Relaxed structures: amorphous Ge13S49Te38

A learned potential made each cell by melting and quenching, and DFT then relaxed it at 0 K.

A cell of the glass, with its volume free (Ge13S49Te38), relaxed in r2SCAN+rVV10:
100
Lattice="14.5128 0 0 0 14.5128 0 0 0 14.5128" pbc="T T T"
S 4.133 6.391 0.122
S 13.879 10.475 0.289
S 8.23 11.853 0.276
Te 0.932 2.554 0.697
S 7.795 2.69 1.048
S 8.736 8.262 0.956
S 12.539 6.93 1.091
Te 2.206 7.426 1.31
S 2.614 11.563 1.264
S 11.488 13.429 1.297
Te 8.767 4.837 1.496
S 5.519 6.454 1.62
Ge 12.99 8.996 1.741
Te 5.596 13.846 1.83
S 4.379 3.306 2.012
Te 6.56 8.611 1.955
Ge 0.646 10.932 2.076
Te 11.204 3.271 2.217
S 11.268 10.019 2.729
Te 13.567 1.507 2.757
Ge 12.062 12.087 3.018
Ge 3.827 12.364 2.978
S 0.274 8.975 3.139
S 0.75 5.185 3.357
S 2.531 6.268 3.441
S 14.237 12.456 3.398
S 8.467 11.403 3.737
Te 7.603 13.708 3.702
Te 5.878 2.769 3.761
Te 7.335 5.081 4.117
S 4.825 10.71 4.126
S 2.427 2.038 4.727
Te 12.152 6.595 4.687
S 2.604 13.163 4.691
Te 9.659 7.908 4.837
S 13.388 2.741 4.868
S 11.126 12.864 4.935
Ge 0.904 3.646 4.963
Te 9.585 1.594 5.156
S 5.223 7.906 5.732
S 12.571 14.135 5.743
Te 7.769 10.488 5.877
Ge 3.837 11.736 5.865
Te 9.694 4.006 6.433
Te 5.05 5.397 6.359
S 13.393 9.69 6.425
Ge 2.793 2.493 6.894
S 1.445 4.312 7.032
S 2.635 10.232 6.961
S 5.21 13.02 7.058
Te 13.003 7.343 7.158
Te 8.495 0.071 7.284
Te 8.677 7.028 7.264
S 4.913 2.833 7.379
Ge 4.321 8.863 7.502
S 9.526 10.988 7.477
Te 12.176 4.093 7.74
S 12.86 13.713 7.697
S 0.077 12.621 7.999
S 2.068 0.739 8.068
Ge 13.645 10.628 8.421
S 5.252 6.208 8.701
Te 10.204 8.952 8.662
S 6.002 9.803 8.689
S 3.512 7.28 8.883
Ge 5.335 11.915 9.009
S 9.581 1.11 9.147
S 0.648 9.313 9.492
Te 7.511 2.368 9.657
S 11.992 10.802 9.832
S 3.291 12.226 9.785
Te 3.906 3.731 9.984
S 7.016 12.723 10.249
Te 2.497 1.295 10.407
Te 11.646 3.918 10.446
Te 14.404 2.885 10.626
Te 9.177 6.254 10.851
Te 14.279 9.562 11.714
Te 5.835 14.277 11.67
Te 13.364 0.625 11.779
S 13.444 7.03 11.823
Te 8.176 3.794 11.881
Ge 3.178 11.588 11.921
S 2.854 4.546 12.122
Te 6.872 7.206 12.147
S 7.404 9.537 12.147
S 1.04 11.89 12.268
S 3.899 9.512 12.362
S 10.339 13.609 12.43
Te 1.989 8.038 12.545
S 4.729 12.69 13.141
S 3.028 2.894 13.303
Te 11.58 6.877 13.297
S 10.922 10.273 13.488
Te 9.197 0.933 13.581
Te 0.638 0.165 13.886
Ge 8.738 9.853 13.915
Te 11.438 2.544 14.081
Ge 10.354 12.307 14.236
Te 5.576 2.946 14.348

A cell of the glass, with its volume free (Ge13S49Te38), relaxed in r2SCAN+rVV10:
100
Lattice="14.4628 0 0 0 14.4628 0 0 0 14.4628" pbc="T T T"
S 11.82 14.432 0.048
Te 3.489 12.85 0.099
S 13.429 1.136 0.545
S 10.862 11.063 0.731
S 10.736 3.253 0.882
Te 12.265 5.08 1.053
S 14.405 12.142 1.234
S 1.353 4.091 1.291
Ge 12.242 12.688 1.416
S 2.502 8.732 1.456
S 7.917 5.696 1.563
Ge 2.913 2.554 1.778
Te 4.806 9.318 2.117
Ge 9.081 3.882 2.269
S 1.788 0.697 2.371
S 7.723 2.233 2.943
S 14.355 7.043 2.887
S 11.008 7.99 3.035
S 7.944 9.572 3.023
S 6.702 5.812 3.217
S 8.201 13.259 3.39
S 4.481 13.429 3.416
Ge 1.684 8.257 3.46
S 11.779 13.184 3.546
S 4.063 2.745 3.718
Te 13.605 3.234 3.964
Ge 3.242 0.703 4.083
S 10.084 4.662 4.115
Ge 12.844 7.864 4.284
S 3.286 6.994 4.365
Ge 9.457 8.705 4.436
Ge 8.175 11.299 4.437
Te 13.98 13.712 4.458
S 13.495 10.01 4.567
Ge 6.332 13.537 4.61
Ge 8.191 5.505 4.887
S 1.047 9.843 4.939
S 0.911 4.355 5.114
Ge 7.993 2.164 5.194
S 13.29 1.337 5.422
S 9.96 10.561 5.571
S 6.428 11.627 5.764
S 6.276 0.859 5.914
S 9.926 1.486 5.935
S 12.341 6.496 5.999
S 8.608 7.381 6.032
S 2.25 0.437 6.073
S 7.259 4.038 6.266
Ge 3.038 7.146 6.594
Ge 14.281 5.531 6.677
S 4.177 9.037 7.013
S 4.102 5.353 7.447
Te 12.182 13.135 7.4
S 1.005 7.26 7.512
Te 9.389 13.705 7.467
Te 3.706 13.538 7.645
S 2.56 4.182 8.026
S 13.582 3.937 8.116
Te 12.659 8.944 8.2
Te 1.634 11.886 8.606
Te 9.557 5.811 8.902
S 7.351 10.889 8.931
Te 4.739 1.905 9.045
Te 10.139 1.679 9.118
S 9.191 11.675 9.176
Te 3.714 9.496 9.359
Te 6.435 4.023 9.737
Te 10.382 8.26 9.692
S 13.584 10.33 9.911
Te 6.849 0.312 10.083
Te 12.362 12.57 10.095
Te 5.546 12.348 10.206
Te 13.35 4.96 10.286
Te 5.914 7.821 10.536
Te 2.254 4.674 10.552
S 1.561 2.363 10.717
Te 10.572 4.042 10.825
Te 1.064 13.265 11.006
S 10.71 0.409 11.153
Te 7.927 9.521 11.729
Te 0.783 7.888 11.814
Te 8.992 13.185 11.932
Te 14.023 2.524 12.102
Te 3.543 14.059 12.085
Te 6.107 4.448 12.417
S 4.523 7.559 12.478
Te 2.954 9.492 12.662
Te 11.904 10.847 13.019
S 9.33 6.508 13.092
Te 11.753 6.715 13.307
Te 7.915 2.709 13.462
S 0.495 0.772 13.699
S 8.313 8.181 13.73
Te 2.576 4.901 13.79
S 0.579 6.56 13.782
Te 6.235 0.617 14.227
Te 14.343 10.191 14.198
S 8.331 13.745 14.188
S 4.09 2.646 14.403
Te 5.469 10.838 14.378

A cell of the glass, with its volume free (Ge13S49Te38), relaxed in r2SCAN+rVV10:
100
Lattice="14.534 0 0 0 14.534 0 0 0 14.534" pbc="T T T"
Te 8.883 1.655 0.198
Te 4.094 7.467 0.284
Te 6.716 9.802 0.35
S 13.506 3.115 0.573
Ge 11.212 12.757 0.572
Te 1.19 2.169 1.029
S 10.181 3.466 1.194
Te 5.914 14.249 1.206
S 12.149 0.077 1.389
Te 10.53 8.169 1.374
S 9.13 12.599 1.372
Te 13.357 5.223 1.647
S 12.485 11.274 1.634
S 8.76 4.854 1.872
S 1.042 13.123 2.216
Te 1.417 10.709 2.294
S 4.431 1.515 2.437
Te 6.755 3.416 2.436
Ge 13.357 13.108 2.578
Te 2.012 7.169 2.79
Te 7.369 9.961 2.982
Te 4.749 7.162 3.059
S 12.076 7.826 3.265
Te 1.701 3.334 3.461
Te 4.824 10.025 4.139
Te 13.422 4.391 4.295
S 0.301 10.251 4.396
S 10.556 10.781 4.499
Te 12.876 1.264 4.599
S 10.92 4.315 4.596
S 7.597 2.81 4.686
S 12.892 13.33 4.737
Te 4.465 1.077 4.895
Ge 10.953 8.677 4.994
Te 1.129 1.255 5.185
S 5.065 12.433 5.194
S 1.751 6.875 5.298
S 9.144 7.423 5.446
S 8.934 13.563 5.382
S 4.203 3.308 5.693
S 3.652 6.639 5.942
S 1.586 10.229 5.982
Ge 10.408 5.757 6.195
Ge 9.413 11.587 6.247
Te 6.479 4.175 6.299
S 7.654 10.33 6.826
S 1.67 12.137 6.798
Te 10.44 2.373 6.892
S 12.155 8.609 6.863
Ge 3.871 12.56 7.049
S 12.321 6.56 7.099
Te 4.556 8.558 7.226
Te 7.548 14.392 7.158
S 9.263 4.508 7.638
S 3.828 0.075 7.926
Te 14.024 3.358 8.098
S 0.656 7.417 8.292
S 10.405 11.568 8.26
S 9.413 0.84 8.462
Te 1.509 5.092 8.614
Ge 8.77 10.114 8.753
S 4.792 11.462 8.794
Te 6.653 2.338 9.19
S 9.453 8.054 9.304
S 4.129 7.603 9.446
Ge 2.011 8.178 9.858
S 0.477 14.395 9.858
Te 4.407 3.798 10.02
S 13.235 13.36 10.006
S 1.738 10.38 10.114
S 12.814 2.901 10.165
Te 4.234 13.41 10.254
S 7.564 10.507 10.59
S 12.756 9.8 10.737
Te 6.601 0.323 11.143
Ge 14.371 1.628 11.123
S 12.165 6.347 11.08
Ge 8.363 8.489 11.232
Te 9.11 3.952 11.282
Ge 0.183 10.22 11.69
Te 3.539 1.858 11.825
S 1.433 7.074 11.767
S 1.388 3.046 11.856
S 6.812 7.105 11.909
Te 9.799 1.456 12.107
Ge 11.884 8.27 12.149
Ge 13.163 13.22 12.257
S 4.845 11.99 12.531
Te 11.195 4.992 12.834
S 9.844 8.884 12.882
S 11.12 12.539 12.863
S 13.557 0.732 13.015
S 1.03 8.625 13.066
S 0.313 11.972 13.054
Te 6.177 3.956 13.797
Te 7.576 12.393 14.052
Te 7.733 6.17 14.194
Te 3.705 13.149 14.292
Te 3.524 4.844 14.443
Te 13.002 8.313 14.486

A cell of the glass, with its volume free (Ge13S49Te38), relaxed in r2SCAN+rVV10:
100
Lattice="14.3581 0 0 0 14.3581 0 0 0 14.3581" pbc="T T T"
S 5.624 10.249 0.034
Te 12.886 10.415 0.086
S 0.781 0.245 0.172
Te 4.101 2.601 0.163
S 9.025 3.64 0.492
Te 2.862 11.625 0.481
S 14.233 5.803 0.553
S 1.82 8.695 0.56
S 7.782 0.49 0.825
Te 6.925 5.094 0.84
S 0.583 12.706 0.897
S 4.043 13.672 0.865
Te 11.628 6.418 1.019
Te 8.556 7.319 1.226
S 4.859 6.8 1.518
Te 11.627 12.147 1.969
Te 0.26 1.684 2.062
Te 0.179 8.89 2.389
Ge 9.925 3.468 2.466
S 8.15 13.777 2.524
S 3.319 4.118 2.693
S 11.817 4.653 2.661
S 6.798 12.236 2.719
S 10.106 10.598 2.862
Ge 4.888 13.445 2.91
S 10.688 1.46 3.163
S 5.412 1.176 3.618
S 4.048 10.316 3.567
S 1.768 0.822 3.715
Te 5.033 5.846 3.68
Te 7.189 8.16 3.72
S 1.564 7.404 3.821
Ge 3.459 2.286 3.929
Te 11.523 8.797 4.172
S 3.446 12.176 4.167
S 8.597 3.84 4.26
Te 14.335 11.859 4.433
S 0.175 3.851 4.617
Ge 9.658 2.051 5.05
Ge 0.244 6.106 5.068
S 10.97 13.189 5.096
S 12.566 6.688 5.489
Te 4.571 8.902 5.644
Te 13.176 14.037 5.648
Te 8.885 7.251 5.703
S 8.025 0.773 5.841
S 3.544 2.82 6.11
S 0.921 10.421 6.234
Ge 1.477 3.68 6.404
S 8.224 11.528 6.41
Te 5 13.391 6.44
S 11.306 2.353 6.593
Ge 9.3 13.46 6.574
Te 12 10.155 6.659
S 7.246 5.871 6.779
S 1.613 5.863 6.882
Te 4.81 10.915 7.686
S 0.288 2.474 7.893
Te 9.584 10.273 7.981
Te 1.507 11.933 8.014
Te 5.876 7.395 8.162
S 6.039 0.096 8.455
Ge 10.365 1.684 8.522
S 9.897 13.853 8.664
Te 12.036 5.633 8.766
Te 13.252 12.589 8.803
S 8.702 3.101 9.013
Te 4.74 5.074 9.106
Te 0.532 8.285 9.332
S 3.564 2.256 9.422
Ge 1.454 2.915 9.756
Ge 9.908 4.76 9.978
Te 11.995 8.477 10.015
S 11.929 1.702 10.115
S 8.576 6.534 10.183
S 1.222 5.065 10.316
Te 5.502 13.004 10.251
S 3.075 13.204 10.61
Te 4.113 9.199 10.752
Ge 3.15 0.987 11.241
Te 12.613 11.22 11.162
Te 1.306 10.007 11.324
Te 13.451 4.788 11.439
S 0.999 1.596 11.521
S 8.593 0.871 11.749
Te 5.807 5.142 11.742
Ge 10.537 1.977 11.869
Te 9.927 7.649 11.948
Te 8.124 11.296 11.961
S 10.335 4.19 12.128
S 4.867 1.232 12.606
Te 5.328 8.18 12.929
Te 3.347 4.722 12.978
Te 0.561 7.704 13.071
S 6.08 11.791 13.143
Ge 9.328 14.269 13.641
S 11.331 0.987 13.708
S 9.642 12.047 13.674
S 0.032 4.123 13.796
S 10.996 9.068 14.179

A cell of the glass, with its volume free (Ge13S49Te38), relaxed in r2SCAN+rVV10:
100
Lattice="14.4619 0 0 0 14.4619 0 0 0 14.4619" pbc="T T T"
S 2.743 12.796 0.004
Te 0.382 9.519 0.132
Te 2.372 4.878 0.316
Ge 3.819 10.865 0.437
S 9.504 4.197 0.475
S 12.323 1.915 0.709
Ge 10.094 2.096 0.925
S 7.01 6.522 0.881
S 5.879 3.356 1.08
S 2.555 9.208 1.232
S 6.117 14.365 1.347
S 10.62 11.352 1.469
S 14.283 11.512 1.458
Te 10.319 7.743 1.553
Ge 7.656 4.551 1.702
Te 0.213 5.726 1.761
S 5.604 10.847 1.829
Te 2.627 1.72 2.151
Ge 5.286 1.678 2.406
Te 5.453 7.211 2.697
S 14.315 14.305 2.758
S 9.34 1.44 2.89
Te 12.383 11.102 2.905
Ge 5.795 12.814 2.895
Te 8.606 9.499 2.974
Te 13.043 2.139 3.051
Te 12.442 8.149 3.185
S 11.656 4.363 3.495
S 7.955 4.569 3.91
Ge 9.8 3.321 4.054
S 7.32 7.776 4.089
S 3.906 12.981 4.099
S 7.628 12.991 4.156
S 2.302 1.856 4.519
S 5.829 1.675 4.57
S 1.878 5.922 4.712
Te 0.534 13.154 4.721
S 0.675 9.491 4.83
S 4.274 8.525 5.119
Ge 4.001 0.509 5.178
S 10.954 13.97 5.15
Ge 2.182 7.967 5.543
Te 7.738 11.091 5.688
Te 10.477 8.217 5.832
Te 3.698 4.708 5.943
S 13.39 2.071 6.11
S 9.714 2.813 6.234
Ge 11.282 1.247 6.442
Te 12.043 12.108 6.526
Te 12.114 6.077 6.552
Te 5.121 6.911 7.031
Te 0.026 0.171 7.136
Ge 0.575 9.96 7.066
Te 5.396 11.702 7.119
S 3.63 0.207 7.297
S 1.734 11.814 7.44
S 1.68 8.132 7.732
Te 8.533 8.46 7.804
S 6.562 0.903 8.092
S 13.139 10.161 8.117
Te 1.132 4.438 8.199
Te 4.615 2.512 8.306
S 11.478 0.755 8.614
Te 10.547 12.985 8.698
S 8.292 1.417 8.922
S 8.292 4.98 8.938
S 12.045 6.296 8.959
S 9.892 10.091 9.17
S 5.79 10.612 9.212
Te 5.83 5.037 9.333
Te 13.151 4.154 9.526
Te 0.666 11.914 9.888
S 0.145 1.522 9.988
S 7.192 11.793 10.217
Te 2.775 5.1 10.358
S 2.687 13.173 10.577
S 8.514 0.313 10.675
S 8.695 10.516 10.77
Te 3.145 7.896 10.926
Ge 8.683 4.71 11.095
Te 12.729 8.393 11.222
S 10.455 3.375 11.542
Te 2.621 2.001 11.616
Te 6.953 7.899 11.744
Te 13.282 0.91 11.833
S 7.118 3.397 12.065
Ge 8.821 1.959 12.159
S 8.905 6.621 12.269
S 11.825 11.993 12.284
S 5.303 14.277 12.3
Te 0.212 6.891 12.449
Ge 3.761 12.61 12.45
Te 14.103 12.755 12.632
S 4.533 10.537 12.763
Te 4.636 6.785 12.983
S 4.332 1.301 13.293
Te 0.738 2.746 13.443
Te 11.664 9.855 13.427
S 9.219 0.662 13.912
Te 12.803 5.683 14.22

A cell of the glass, with its volume free (Ge13S49Te38), relaxed in r2SCAN+rVV10:
100
Lattice="14.63 0 0 0 14.63 0 0 0 14.63" pbc="T T T"
S 7.889 6.652 0.232
Te 1.024 10.288 0.607
S 6.862 10.355 0.689
Ge 1.899 0.407 1.133
Te 10.618 9.614 1.149
S 14.39 0.89 1.421
S 12.135 4.383 1.372
Te 5.002 11.705 1.504
Te 0.17 5.053 1.739
S 3.318 2.013 1.784
Te 6.219 7.091 1.937
Te 8.716 11.521 1.896
S 2.344 6.256 2.078
S 13.195 12.088 2.092
Te 5.389 4.491 2.261
Te 9.392 3.657 2.403
S 2.032 13.242 2.456
Te 6.277 13.858 2.716
Ge 14.486 13.758 2.836
Te 10.662 0.42 2.98
Te 9.911 7.633 2.979
Te 13.462 6.603 3.599
Te 11.281 12.448 3.636
Te 7.169 3.414 4.036
Ge 2.464 5.937 4.252
S 3.142 10.307 4.328
Te 12.627 1.751 4.578
Te 10.913 4.326 4.593
S 7.081 9.925 4.672
S 2.548 3.733 4.778
S 1.141 10.306 4.834
S 14.032 14.255 4.919
S 4.439 6.716 4.987
S 0.63 6.815 5.238
Te 9.852 9.159 5.318
Te 5.958 12.941 5.346
S 0.656 3.411 5.591
S 12.356 9.103 5.653
Ge 4.069 8.768 5.753
Te 8.812 12.075 5.887
S 6.089 9.473 6.425
Te 4.889 0.531 6.706
S 8.197 6.13 6.94
S 0.873 1.964 6.998
Ge 1.595 10.459 7.019
Te 10.398 14.12 6.979
S 6.788 1.847 7.312
Te 12.323 5.53 7.48
S 2.762 8.635 7.541
S 2.719 12.353 7.454
S 9.836 2.908 7.79
Te 12.449 8.238 7.893
Ge 9.814 5.109 8.134
S 14.596 10.681 8.516
Te 6.521 5.851 8.632
S 1.488 5.05 8.654
S 14.315 14.293 8.818
Te 7.738 0.121 8.926
Ge 0.688 2.978 9.045
Ge 1.081 12.564 8.959
S 10.938 10.847 9.133
Te 8.671 9.504 9.385
S 6.368 8.026 9.64
S 7.297 11.292 9.603
Te 10.548 13.133 9.628
S 13.17 2.775 9.669
S 0.592 6.343 9.965
Te 9.652 1.846 10.11
S 9.518 5.839 10.233
S 1.906 1.947 10.609
S 5.94 0.18 10.652
Te 11.923 6.122 10.747
Ge 0.599 0.126 10.811
Te 3.811 7.296 10.946
S 3.2 9.646 10.971
S 1.803 12.9 11.048
Te 4.775 3.754 11.342
S 1.667 6.395 11.71
Ge 13.242 2.508 11.904
S 7.08 3.507 11.855
Te 12.995 9.626 11.913
Ge 7.03 1.284 12.284
Te 9.355 9.203 12.327
S 13.738 0.406 12.419
Te 8.862 12.054 12.368
S 9.038 0.44 12.466
S 12.982 11.939 12.469
S 4.167 10.444 12.592
Te 7.108 7.502 12.705
S 11.22 2.852 12.772
S 14.355 4.068 13.041
S 11.445 6.474 13.13
S 3.761 3.893 13.523
S 2.648 0.202 13.662
Ge 12.277 4.523 13.843
Te 11.095 12.361 13.999
S 6.133 1.025 14.325
Ge 4.055 1.831 14.318
Te 13.865 8.45 14.324
Te 3.452 9.177 14.524
